Relaxed point defects in Li2Zn5Si5O16 (P1)

Each is one defect in a periodic cell, named by the atoms that it adds and removes. Nearby atoms may have rearranged, and its site needn't be the most stable one. Unless it was free, the lattice is the bulk crystal's, which may come from another functional.

One O vacancy (Li8O63Si20Zn20), relaxed in r2SCAN:
111
Lattice="9.9669 -6.7152 0.0948 -10.0518 -6.6358 -0.0154 10.0629 13.1664 -10.1423" pbc="T T T"
O 6.755 5.9 -10.103
O 16.743 5.858 -10.058
O 11.755 5.863 -10.035
O 3.701 4.116 -9.756
O 8.738 10.771 -9.796
O 8.709 4.081 -9.746
O 13.708 4.07 -9.708
Si 2.117 4.527 -9.488
Si 7.133 4.507 -9.447
Si 12.127 4.456 -9.388
Si 17.124 4.466 -9.397
O 9.458 1.531 -9.174
O 4.447 8.228 -9.242
O 9.467 8.214 -9.235
O 14.489 8.192 -9.217
O 1.859 4.618 -7.9
O 6.892 4.579 -7.854
O 6.839 -2.103 -7.819
O 11.885 4.507 -7.797
Si 4.032 1.43 -7.623
Si 9.091 1.404 -7.552
Si 9.06 8.078 -7.625
O 2.415 1.376 -7.486
Si 14.011 1.4 -7.532
O 7.446 8.026 -7.475
O 7.469 1.367 -7.402
O 12.397 1.373 -7.342
Zn 1.557 -0.342 -7.068
Zn 6.584 -0.352 -6.985
O 4.657 0.07 -6.999
Zn 6.585 6.318 -7.002
O 4.665 6.749 -7.003
O 9.684 6.707 -7.017
Zn 11.569 -0.366 -6.916
O 9.642 0.003 -6.946
O -0.398 2.729 -6.859
Zn 1.53 3.005 -6.851
Zn 6.463 -3.699 -6.753
O 4.61 2.725 -6.843
O 9.726 2.659 -6.753
O 14.592 2.698 -6.761
Zn 6.541 2.975 -6.818
Zn 11.672 3.033 -6.464
O -2.815 -0.603 -5.176
O 2.183 -0.619 -5.203
O 7.125 -0.65 -5.112
O 12.156 -0.649 -5.058
Zn -0.904 -0.231 -5.071
O 2.152 3.395 -5.067
Zn 3.723 -3.477 -4.97
O 7.107 -3.319 -4.982
Zn 9.035 -0.271 -4.993
Zn 4.093 -0.201 -5.046
Zn 4.072 3.124 -4.95
O 7.142 3.367 -5.022
Zn 9.019 -3.613 -4.875
Zn 14.054 -0.211 -4.941
Zn 9.047 3.046 -4.92
O 0.001 -1.939 -4.663
O 4.896 -1.924 -4.602
O 4.984 4.813 -4.625
Si 1.632 -1.973 -4.461
O 9.936 -1.934 -4.53
Si -3.452 -1.875 -4.355
Si 6.51 -1.951 -4.305
Si 11.554 -1.953 -4.258
O 4.242 -5.139 -3.992
O -0.623 1.424 -4.041
O 4.377 1.445 -4.014
O 9.371 1.382 -3.973
O 2.075 -2.042 -2.92
O 6.94 -1.953 -2.762
O -3.028 -1.901 -2.814
O 1.933 -8.626 -2.733
Si 4.799 -5.343 -2.462
Si -0.122 1.271 -2.493
Si 4.877 1.278 -2.465
Si -0.178 -5.394 -2.44
O -3.586 -5.274 -2.299
O 1.414 -5.313 -2.275
O 6.394 -5.299 -2.306
O 1.471 1.326 -2.332
Li 2.246 -3.672 -1.963
Li 7.261 -3.661 -2.007
Li -2.76 -3.612 -2.031
Li 2.195 -10.345 -1.949
Zn 2.346 -0.359 -1.917
Zn 2.278 -6.982 -1.771
Zn 7.268 -6.953 -1.78
Zn -2.724 -6.948 -1.832
O 4.191 -6.662 -1.775
O -0.767 -0.021 -1.797
O 4.256 -0.038 -1.791
O -0.8 -6.692 -1.737
O -0.788 -4.054 -1.594
O -5.797 -4.042 -1.605
O 4.209 -4.038 -1.557
O 9.239 -4.112 -1.531
O -8.313 -7.273 -0.06
Si -0.377 -3.651 -0.072
Si -5.382 -3.639 -0.085
Li -0.134 -0.216 -0.054
Si -0.401 -10.34 -0.024
O -3.842 -9.875 0.03
O 1.167 -9.908 0.041
Li -5.187 -6.87 -0.045
Li -0.186 -6.907 0.009
Li 4.815 -6.897 -0.022
Si 4.64 -3.66 -0.039
O -3.811 -3.21 -0.008
O 1.199 -3.229 0.006
